Relaxed crystal structures

LiPbInO4 (Imma), relaxed in HSE06:
{"group": "Imma", "cell": {"a": 6.397, "b": 6.502, "c": 9.068}, "sites": [["Li", "4e", 0, 0.25, 0.6318], ["Pb", "4a", 0, 0, 0], ["In", "4c", 0.25, 0.25, 0.25], ["O", "8h", 0, 0.0231, 0.2361], ["O", "8i", 0.2304, 0.25, 0.0082]]}

LiRhGeO4 (Imma), relaxed in HSE06:
{"group": "Imma", "cell": {"a": 5.747, "b": 6.026, "c": 8.314}, "sites": [["Li", "4e", 0, 0.25, 0.6215], ["Rh", "4a", 0, 0, 0], ["Ge", "4c", 0.25, 0.25, 0.25], ["O", "8h", 0, 0.0359, 0.2434], ["O", "8i", 0.2327, 0.25, 0.0253]]}

LiRhTiO4 (Imma), relaxed in HSE06:
{"group": "Imma", "cell": {"a": 5.904, "b": 6.079, "c": 8.214}, "sites": [["Li", "4e", 0, 0.25, 0.6271], ["Rh", "4a", 0, 0, 0], ["Ti", "4c", 0.25, 0.25, 0.25], ["O", "8h", 0, 0.0352, 0.2483], ["O", "8i", 0.2287, 0.25, 0.0134]]}

LiRhSnO4 (Imma), relaxed in HSE06:
{"group": "Imma", "cell": {"a": 6.077, "b": 6.228, "c": 8.576}, "sites": [["Li", "4e", 0, 0.25, 0.6212], ["Rh", "4c", 0.25, 0.25, 0.25], ["Sn", "4a", 0, 0, 0], ["O", "8h", 0, 0.03, 0.2379], ["O", "8i", 0.2281, 0.25, 0.011]]}

LiInSnO4 (Imma), relaxed in HSE06:
{"group": "Imma", "cell": {"a": 6.24, "b": 6.369, "c": 8.948}, "sites": [["Li", "4e", 0, 0.25, 0.6098], ["In", "4a", 0, 0, 0], ["Sn", "4c", 0.25, 0.25, 0.25], ["O", "8h", 0, 0.0308, 0.2447], ["O", "8i", 0.2337, 0.25, 0.02]]}

LiRhHfO4 (Imma), relaxed in HSE06:
{"group": "Imma", "cell": {"a": 6.1, "b": 6.337, "c": 8.374}, "sites": [["Li", "4e", 0, 0.25, 0.6165], ["Rh", "4c", 0.25, 0.25, 0.25], ["Hf", "4a", 0, 0, 0], ["O", "8h", 0, 0.0321, 0.2478], ["O", "8i", 0.224, 0.25, 1.0033]]}

LiTlPbO4 (Imma), relaxed in HSE06:
{"group": "Imma", "cell": {"a": 6.507, "b": 6.586, "c": 9.291}, "sites": [["Li", "4e", 0, 0.25, 0.6099], ["Tl", "4a", 0, 0, 0], ["Pb", "4c", 0.25, 0.25, 0.25], ["O", "8h", 0, 0.0265, 0.2459], ["O", "8i", 0.2355, 0.25, 0.0176]]}

Li2MgCl4 (Imma), relaxed in HSE06:
{"group": "Imma", "cell": {"a": 7.338, "b": 7.411, "c": 10.457}, "sites": [["Li", "4c", 0.25, 0.25, 0.25], ["Li", "4e", 0, 0.25, 0.6397], ["Mg", "4a", 0, 0, 0], ["Cl", "8h", 0, 0.0144, 0.2359], ["Cl", "8i", 0.2354, 0.25, 0.0013]]}

NaLiMgCl4 (Imma), relaxed in HSE06:
{"group": "Imma", "cell": {"a": 7.604, "b": 7.611, "c": 11.144}, "sites": [["Na", "4e", 0, 0.25, 0.6397], ["Li", "4c", 0.25, 0.25, 0.25], ["Mg", "4a", 0, 0, 0], ["Cl", "8h", 0, 0.026, 0.222], ["Cl", "8i", 0.2233, 0.25, 0.0046]]}

Li2CdCl4 (Imma), relaxed in HSE06:
{"group": "Imma", "cell": {"a": 7.474, "b": 7.692, "c": 10.603}, "sites": [["Li", "4c", 0.25, 0.25, 0.25], ["Li", "4e", 0, 0.25, 0.6412], ["Cd", "4a", 0, 0, 0], ["Cl", "8h", 0, 0.0174, 0.2439], ["Cl", "8i", 0.246, 0.25, 0.0036]]}

LiGaGeO4 (Imma), relaxed in HSE06:
{"group": "Imma", "cell": {"a": 5.739, "b": 5.841, "c": 8.215}, "sites": [["Li", "4e", 0, 0.25, 0.6171], ["Ga", "4a", 0, 0, 0], ["Ge", "4c", 0.25, 0.25, 0.25], ["O", "8h", 0, 0.0305, 0.244], ["O", "8i", 0.2296, 0.25, 0.0214]]}
